Relaxed structures from a DFT study of interstitial H near the interface of Si3N4 on the polar faces of Al0.25Ga0.75N

They can include metastable forms and reference structures, such as a clean host or a free molecule. Learned potentials proposed many of the starting structures, and made any amorphous part.

A periodic cell (Al20Ga55H22N146Si50, net moment 1 μB), relaxed in HSE06:
293
Lattice="11.4786 0 0 -0.4415 11.4701 0 -0.3003 -0.2072 23.7841" pbc="T T T"
N 10.217 1.201 0.492
N 0.051 6.621 0.53
N 9.183 4.402 0.683
N 4.333 11.071 0.742
N 7.012 1.974 0.792
N 3.859 2.704 0.828
N 0.767 3.516 0.841
N 6.088 5.017 0.754
N 2.134 8.894 0.836
N 10.573 9.675 0.819
N 8.313 7.366 0.906
N 5.255 8.034 0.903
N 1.652 0.41 0.957
N 3.109 5.798 0.957
N 7.488 10.412 0.983
Ga 8.761 2.493 1.248
Ga 10.148 7.85 1.323
Al 9.263 10.963 1.314
Ga 6.562 0.264 1.41
Ga 3.383 0.879 1.425
Al 0.422 1.673 1.363
Ga 5.708 3.181 1.397
Ga 10.963 4.866 1.393
Ga 7.838 5.569 1.431
Al 4.77 6.264 1.449
Ga 1.796 7.044 1.367
Al 0.848 10.182 1.415
Ga 2.594 4.086 1.454
Ga 6.999 8.629 1.53
Ga 3.913 9.327 1.476
N 9.233 10.931 3.231
N 0.366 1.75 3.274
N 8.798 2.51 3.253
N 10.969 4.84 3.305
N 10.106 7.835 3.284
N 0.865 10.069 3.322
N 6.536 0.198 3.359
N 3.503 0.946 3.372
N 5.67 3.315 3.352
N 2.583 4.047 3.399
N 7.828 5.542 3.356
N 4.831 6.324 3.368
N 1.737 7.106 3.363
N 6.953 8.609 3.44
N 3.903 9.317 3.404
Ga 1.694 0.439 3.908
Ga 10.104 1.235 3.938
Ga 7.005 2.005 3.923
Ga 9.206 4.283 3.944
Al 3.045 5.823 3.912
Ga 10.55 9.64 3.924
Ga 3.91 2.747 3.98
Ga 0.808 3.515 3.961
Al 6.093 5.051 3.968
Ga -0.03 6.603 3.985
Ga 8.333 7.336 3.967
Al 5.22 8.075 4.003
Al 2.144 8.848 3.986
Ga 7.459 10.428 3.962
Ga 4.353 11.136 4.025
N 2.996 5.838 5.84
N 1.693 0.455 5.883
N 10.095 1.221 5.889
N 6.987 1.952 5.894
N 3.893 2.744 5.921
N 0.772 3.539 5.914
N 9.249 4.295 5.894
N 6.105 5.037 5.852
N -0.035 6.554 5.935
N 8.332 7.355 5.904
N 5.19 8.125 5.882
N 2.163 8.847 5.888
N 10.533 9.645 5.875
N 7.421 10.449 5.914
N 4.368 11.123 5.975
Al 6.546 0.207 6.524
Ga 0.383 1.731 6.55
Ga 8.76 2.493 6.506
Ga 5.666 3.253 6.524
Ga 2.566 4.046 6.512
Al 10.979 4.796 6.516
Ga 7.871 5.553 6.49
Ga 4.771 6.316 6.505
Al 1.718 7.089 6.481
Ga 10.109 7.868 6.526
Ga 6.973 8.639 6.496
Al 3.892 9.359 6.513
Ga 0.829 10.14 6.539
Ga 9.209 10.911 6.538
Ga 3.451 0.958 6.554
N 6.528 0.211 8.428
N 8.749 2.497 8.448
N 10.98 4.785 8.412
N 7.819 5.548 8.426
N 1.715 7.092 8.371
N 6.937 8.621 8.44
N 3.912 9.324 8.403
N 3.413 0.996 8.515
N 0.406 1.694 8.521
N 5.622 3.279 8.48
N 2.601 4.003 8.471
N 4.818 6.311 8.464
N 10.095 7.906 8.468
N 0.836 10.185 8.512
N 9.202 10.909 8.49
Ga 9.188 4.304 9.025
Al 6.097 5.029 9.04
Ga -0.05 6.597 9.017
Ga 8.303 7.354 9.01
Al 5.212 8.086 9.018
Ga 10.076 1.23 9.105
Ga 6.971 1.995 9.081
Al 3.887 2.754 9.09
Ga 0.831 3.511 9.12
Ga 3.01 5.811 9.076
Ga 2.143 8.853 9.102
Ga 7.417 10.403 9.078
Ga 4.3 11.128 9.053
Al 1.706 0.448 9.159
Ga 10.549 9.688 9.185
N 6.113 4.998 10.932
N -0.037 6.635 10.94
N 8.325 7.377 10.918
N 5.194 8.085 10.906
N 3.885 2.763 10.989
N 9.177 4.307 10.95
N 2.945 5.839 11.02
N 7.412 10.408 11.042
N 4.246 11.043 10.992
N 1.67 0.446 11.082
N 10.048 1.29 11.051
N 7.02 1.979 11.05
N 0.8 3.492 11.116
N 2.158 8.803 11.071
N 10.538 9.75 11.205
Ga 10.949 4.861 11.522
Ga 4.764 6.27 11.534
Ga 6.446 0.168 11.576
Al 0.336 1.704 11.639
Al 8.765 2.574 11.579
Ga 5.651 3.228 11.614
Ga 7.843 5.617 11.579
Ga 10.081 7.894 11.598
Ga 6.966 8.591 11.559
Al 3.906 9.261 11.591
Ga 3.458 0.964 11.689
Al 1.649 7.066 11.665
Ga 2.582 4.055 11.763
Ga 9.11 11.021 11.752
Ga 0.921 10.113 11.865
H 0.221 1.505 13.216
H 3.69 1.131 13.273
N 6.065 0.045 13.405
N 8.899 2.939 13.39
N 10.768 5.192 13.448
N 4.982 6.106 13.427
N 6.953 8.274 13.446
N 8.052 5.767 13.494
N 1.36 7.147 13.535
N 9.966 7.808 13.488
N 4.023 8.686 13.545
N 2.911 4.287 13.639
N 5.537 3.145 13.72
N 8.971 -0.004 13.822
N 1.528 9.824 13.821
H 6.506 3.4 13.939
H -0.049 4.525 13.874
Si 9.124 4.561 13.929
H 4.227 9.617 13.941
Si 8.372 7.41 14.006
Si 5.458 7.611 14.026
Si -0.244 6.833 14.112
Si 4.51 4.664 14.187
H 0.419 2.64 14.299
Si 2.345 8.337 14.304
Si 5.562 1.36 14.434
H 9.264 10.974 14.38
Si 6.899 11.193 14.489
Si 8.797 1.719 14.577
N 0.523 3.384 14.998
Si 2.139 3.91 15.106
Si 0.847 10.589 15.121
N 7.212 1.383 15.167
N 1.47 0.796 15.379
N 9.186 4.322 15.597
N 10.626 10.642 15.554
N 4.586 0.473 15.729
N 3.334 2.748 15.681
N 5.654 7.634 15.735
N 8.444 7.871 15.709
N 10.064 1.835 15.763
N 6.453 10.162 15.75
N 4.653 4.859 15.913
N -0.412 6.791 15.867
Si 10.588 3.449 16.021
N 2.764 8.017 15.992
Si -0.148 0.8 16.148
Si 2.971 1.189 16.111
H 9.029 5.113 16.205
N 1.913 5.242 16.248
Si 6.992 8.587 16.27
Si 4.336 7.912 16.726
Si 5.13 10.829 16.714
Si 4.516 3.366 16.785
Si 9.785 7.6 16.761
N 1.236 10.005 16.754
H 6.442 2.112 16.894
Si 3.405 5.397 17.048
Si 0.463 5.743 17.003
Si -0.412 10.202 17.176
H 8.204 10.941 17.336
Si 2.452 9.123 17.437
N 4.172 9.55 17.357
N 5.698 2.425 17.521
N 11.055 4.18 17.47
H 6.836 6.003 17.689
N 2.567 1.345 17.764
N 10.277 8.918 17.836
N -0.164 0.323 17.884
N 9.421 6.423 17.942
N 4.03 6.701 17.944
N 3.498 4 18.039
N 7.066 8.735 17.968
N 6.587 0.074 18.089
H 1.968 0.632 18.152
N 0.615 6.74 18.431
Si 7.952 5.994 18.649
Si 7.518 10.381 18.558
Si 2.722 2.703 18.771
Si 10.074 3.865 18.916
Si 5.74 1.429 19.005
N 9.664 2.188 19.057
N 8.396 4.448 19.241
Si 10.589 6.492 19.231
N 2.104 8.831 19.185
Si 10.391 0.648 19.342
H 8.688 2.18 19.337
Si 6.543 8.161 19.534
Si 10.148 9.29 19.564
N 9.045 10.639 19.563
Si 4.291 6.307 19.663
N 5.01 -0.12 19.774
N 4.026 2.194 19.803
Si 1.609 7.254 19.789
N 1.444 3.021 19.887
N 10.987 4.953 19.923
N 5.435 4.927 20.024
N 2.59 5.864 20.126
N 7.515 6.873 20.086
N 4.933 7.944 20.096
N 6.707 9.796 20.089
N 6.451 2.527 20.212
N 9.94 7.744 20.192
N 2.172 0.323 20.345
Si 7.12 4.11 20.31
Si 1.758 10.055 20.428
Si 1.181 4.656 20.478
N 0.034 9.861 20.514
Si 3.811 0.67 20.638
Si 4.93 3.378 20.596
Si 4.863 9.739 20.618
Si 1.171 1.584 20.939
H -0.329 10.671 21.03
N 11.049 0.922 21.058
Si 8.709 7.366 21.315
N 0.732 7.343 21.415
H 0.202 8.214 21.377
N 3.198 9.915 21.491
Si 7.336 10.111 21.687
N 8.415 0.293 22.035
N 7.347 4.347 22.049
N 4.488 3.641 22.231
N 0.804 4.814 22.187
N 9.561 6.011 22.21
N 8.221 8.738 22.161
N 5.596 10.16 22.215
N 4.114 0.95 22.299
Si 9.85 1.251 22.401
N 1.699 2.279 22.425
N 10.126 3.032 22.396
H 5.432 6.137 22.39
H 7.624 0.792 22.452
Si -0.15 6.221 22.488
Si 8.969 4.401 22.696
Si 5.752 4.753 22.786
Si 4.117 10.829 22.777
Si 3.44 2.398 22.899
Si 0.388 3.341 22.902
H 1.895 8.672 23.6
H 10.218 9.45 23.581
H 7.96 7.329 23.681
H 4.987 7.873 23.668
H 7.026 10.092 23.776

A periodic cell (Al20Ga55H22N146Si50, charge -1), relaxed in HSE06:
293
Lattice="11.4786 0 0 -0.4415 11.4701 0 -0.3003 -0.2072 23.7841" pbc="T T T"
N 10.21 1.21 0.49
N 0.044 6.63 0.535
N 9.181 4.408 0.68
N 4.33 11.069 0.745
N 7.008 1.98 0.805
N 3.848 2.716 0.829
N 0.763 3.524 0.84
N 6.1 5.026 0.759
N 2.131 8.9 0.836
N 10.571 9.682 0.819
N 8.313 7.373 0.91
N 5.253 8.039 0.902
N 1.648 0.417 0.964
N 3.107 5.805 0.97
N 7.487 10.417 0.978
Ga 8.761 2.498 1.239
Ga 10.147 7.858 1.321
Al 9.26 10.973 1.306
Ga 6.555 0.264 1.396
Ga 3.385 0.887 1.41
Al 0.416 1.681 1.355
Ga 5.7 3.191 1.386
Ga 10.959 4.873 1.388
Ga 7.842 5.574 1.433
Al 4.775 6.267 1.443
Ga 1.792 7.05 1.363
Al 0.846 10.189 1.412
Ga 2.589 4.09 1.451
Ga 6.997 8.636 1.524
Ga 3.911 9.331 1.474
N 9.233 10.936 3.229
N 0.364 1.755 3.273
N 8.799 2.515 3.253
N 10.968 4.845 3.305
N 10.105 7.84 3.287
N 0.865 10.072 3.322
N 6.535 0.199 3.354
N 3.504 0.951 3.368
N 5.668 3.32 3.351
N 2.581 4.051 3.401
N 7.831 5.547 3.361
N 4.833 6.327 3.368
N 1.736 7.111 3.365
N 6.953 8.613 3.438
N 3.902 9.319 3.406
Ga 1.696 0.444 3.9
Ga 10.103 1.24 3.935
Ga 7.003 2.008 3.913
Ga 9.207 4.286 3.944
Al 3.046 5.827 3.905
Ga 10.55 9.645 3.922
Ga 3.91 2.75 3.976
Ga 0.807 3.52 3.958
Al 6.094 5.053 3.966
Ga -0.031 6.607 3.984
Ga 8.333 7.341 3.967
Al 5.22 8.078 4.001
Al 2.144 8.851 3.985
Ga 7.459 10.432 3.958
Ga 4.353 11.14 4.019
N 2.999 5.84 5.838
N 1.695 0.457 5.88
N 10.097 1.223 5.889
N 6.988 1.953 5.891
N 3.895 2.746 5.92
N 0.774 3.541 5.915
N 9.251 4.297 5.896
N 6.107 5.039 5.852
N -0.033 6.555 5.936
N 8.334 7.357 5.906
N 5.193 8.126 5.882
N 2.165 8.849 5.888
N 10.535 9.648 5.875
N 7.423 10.451 5.913
N 4.37 11.125 5.973
Al 6.548 0.209 6.523
Ga 0.385 1.733 6.548
Ga 8.761 2.494 6.505
Ga 5.668 3.253 6.522
Ga 2.569 4.048 6.512
Al 10.981 4.798 6.518
Ga 7.873 5.554 6.491
Ga 4.773 6.317 6.505
Al 1.721 7.09 6.482
Ga 10.112 7.87 6.528
Ga 6.975 8.641 6.497
Al 3.894 9.361 6.513
Ga 0.831 10.143 6.538
Ga 9.21 10.912 6.538
Ga 3.453 0.96 6.553
N 6.532 0.211 8.428
N 8.752 2.496 8.447
N 10.985 4.785 8.413
N 7.822 5.547 8.426
N 1.72 7.091 8.372
N 6.939 8.621 8.441
N 3.916 9.323 8.402
N 3.417 0.996 8.514
N 0.409 1.694 8.519
N 5.626 3.279 8.48
N 2.605 4.002 8.473
N 4.821 6.31 8.465
N 10.1 7.906 8.469
N 0.839 10.184 8.511
N 9.205 10.908 8.49
Ga 9.193 4.304 9.027
Al 6.1 5.027 9.045
Ga -0.044 6.597 9.021
Ga 8.307 7.353 9.011
Al 5.215 8.085 9.022
Ga 10.08 1.229 9.107
Ga 6.975 1.996 9.087
Al 3.891 2.753 9.096
Ga 0.837 3.51 9.126
Ga 3.014 5.81 9.083
Ga 2.147 8.853 9.107
Ga 7.42 10.404 9.084
Ga 4.304 11.128 9.057
Al 1.71 0.446 9.159
Ga 10.553 9.689 9.191
N 6.118 4.993 10.936
N -0.029 6.633 10.943
N 8.332 7.373 10.916
N 5.197 8.079 10.907
N 3.891 2.76 10.993
N 9.185 4.305 10.95
N 2.95 5.836 11.027
N 7.416 10.405 11.045
N 4.252 11.041 10.993
N 1.67 0.441 11.075
N 10.054 1.286 11.05
N 7.027 1.979 11.053
N 0.807 3.489 11.119
N 2.164 8.802 11.073
N 10.544 9.748 11.208
Ga 10.957 4.859 11.53
Ga 4.769 6.264 11.548
Ga 6.45 0.168 11.588
Al 0.343 1.698 11.641
Al 8.775 2.572 11.582
Ga 5.655 3.223 11.631
Ga 7.85 5.613 11.584
Ga 10.086 7.891 11.601
Ga 6.97 8.586 11.562
Al 3.914 9.26 11.602
Ga 3.457 0.958 11.698
Al 1.655 7.066 11.677
Ga 2.59 4.051 11.779
Ga 9.114 11.019 11.768
Ga 0.929 10.111 11.877
H 0.234 1.49 13.217
H 3.641 1.108 13.273
N 6.071 0.045 13.412
N 8.93 2.931 13.389
N 4.986 6.092 13.438
N 6.957 8.251 13.438
N 10.782 5.192 13.454
N 8.065 5.755 13.493
N 1.368 7.155 13.543
N 9.971 7.801 13.487
N 4.033 8.683 13.545
N 5.545 3.137 13.73
N 2.92 4.279 13.652
N 8.994 -0.014 13.816
N 1.542 9.83 13.823
H 6.513 3.394 13.95
H -0.035 4.525 13.883
Si 9.14 4.554 13.934
Si 8.378 7.401 14.009
Si 5.462 7.6 14.035
H 4.248 9.608 13.951
Si -0.236 6.836 14.123
Si 4.519 4.651 14.212
H 0.434 2.632 14.32
Si 2.359 8.344 14.319
H 9.284 10.963 14.381
Si 5.59 1.354 14.466
Si 6.916 11.183 14.492
Si 8.822 1.711 14.579
N 0.53 3.388 15.005
Si 2.147 3.908 15.125
Si 0.868 10.596 15.131
N 7.242 1.382 15.151
N 1.491 0.799 15.401
N 9.192 4.314 15.599
N 10.646 10.639 15.55
N 3.334 2.748 15.702
N 5.657 7.62 15.735
N 8.448 7.861 15.704
N 6.464 10.134 15.722
N 4.62 0.484 15.756
N 10.082 1.832 15.775
N 4.663 4.84 15.938
N -0.412 6.794 15.873
Si 10.6 3.451 16.034
N 2.785 8.036 16
Si 2.996 1.187 16.145
Si -0.132 0.791 16.17
H 9.027 5.101 16.21
N 1.917 5.256 16.248
Si 6.997 8.576 16.271
Si 4.357 7.933 16.743
Si 4.5 3.352 16.837
Si 9.779 7.597 16.768
N 1.249 10.005 16.758
Si 5.232 10.87 16.774
H 6.381 2.065 16.92
Si 0.466 5.749 17.011
Si 3.41 5.404 17.057
Si -0.405 10.186 17.175
H 8.379 10.597 17.242
Si 2.483 9.151 17.45
N 4.201 9.575 17.368
N 11.052 4.202 17.476
N 5.66 2.383 17.571
H 6.81 5.987 17.692
N 2.578 1.364 17.796
N 10.303 8.896 17.845
N -0.165 0.3 17.89
N 9.394 6.424 17.945
N 4.032 6.709 17.95
N 6.762 0.119 17.99
N 7.03 8.683 17.965
N 3.467 4.013 18.057
H 2.027 0.624 18.203
N 0.603 6.733 18.445
Si 7.533 10.369 18.468
H 8.748 2.116 18.602
Si 7.921 5.992 18.654
Si 2.655 2.739 18.803
Si 10.065 3.873 18.931
Si 5.897 1.262 18.979
N 9.664 2.188 19.035
N 8.365 4.427 19.212
Si 10.562 6.511 19.227
N 2.097 8.841 19.191
Si 10.374 0.648 19.342
Si 6.514 8.166 19.538
Si 10.136 9.303 19.564
N 9.027 10.645 19.556
Si 4.285 6.309 19.673
N 4.964 -0.038 19.804
N 1.281 3.033 19.832
Si 1.602 7.262 19.792
N 10.933 4.98 19.941
N 3.775 2.325 20.01
N 5.426 4.919 20.028
N 2.57 5.864 20.131
N 7.496 6.878 20.092
N 4.909 7.947 20.113
N 6.676 9.811 20.059
N 6.379 2.487 20.199
N 9.919 7.758 20.194
Si 7.106 4.044 20.288
N 2.145 0.321 20.368
Si 1.751 10.06 20.446
Si 1.128 4.664 20.471
N 0.02 9.861 20.526
Si 4.89 3.381 20.599
Si 4.84 9.781 20.6
Si 3.771 0.752 20.657
Si 1.146 1.604 20.922
N 11.023 0.939 21.047
H -0.34 10.675 21.033
Si 8.682 7.381 21.31
N 0.714 7.355 21.419
H 0.187 8.229 21.375
N 3.178 9.893 21.511
Si 7.314 10.126 21.652
N 8.398 0.303 22.033
N 7.355 4.309 22.032
N 0.779 4.831 22.189
N 9.54 6.029 22.223
N 8.197 8.755 22.156
N 5.584 10.185 22.202
N 4.082 0.947 22.335
N 4.523 3.651 22.267
H 7.602 0.803 22.439
Si 9.83 1.263 22.377
N 1.688 2.309 22.405
N 10.122 3.041 22.396
H 5.49 6.145 22.395
Si -0.171 6.238 22.485
Si 8.965 4.405 22.685
Si 5.778 4.75 22.782
Si 4.097 10.827 22.767
Si 3.439 2.419 22.887
Si 0.38 3.352 22.897
H 1.897 8.681 23.599
H 10.215 9.456 23.58
H 7.961 7.331 23.684
H 4.984 7.88 23.666
H 7.048 10.091 23.767
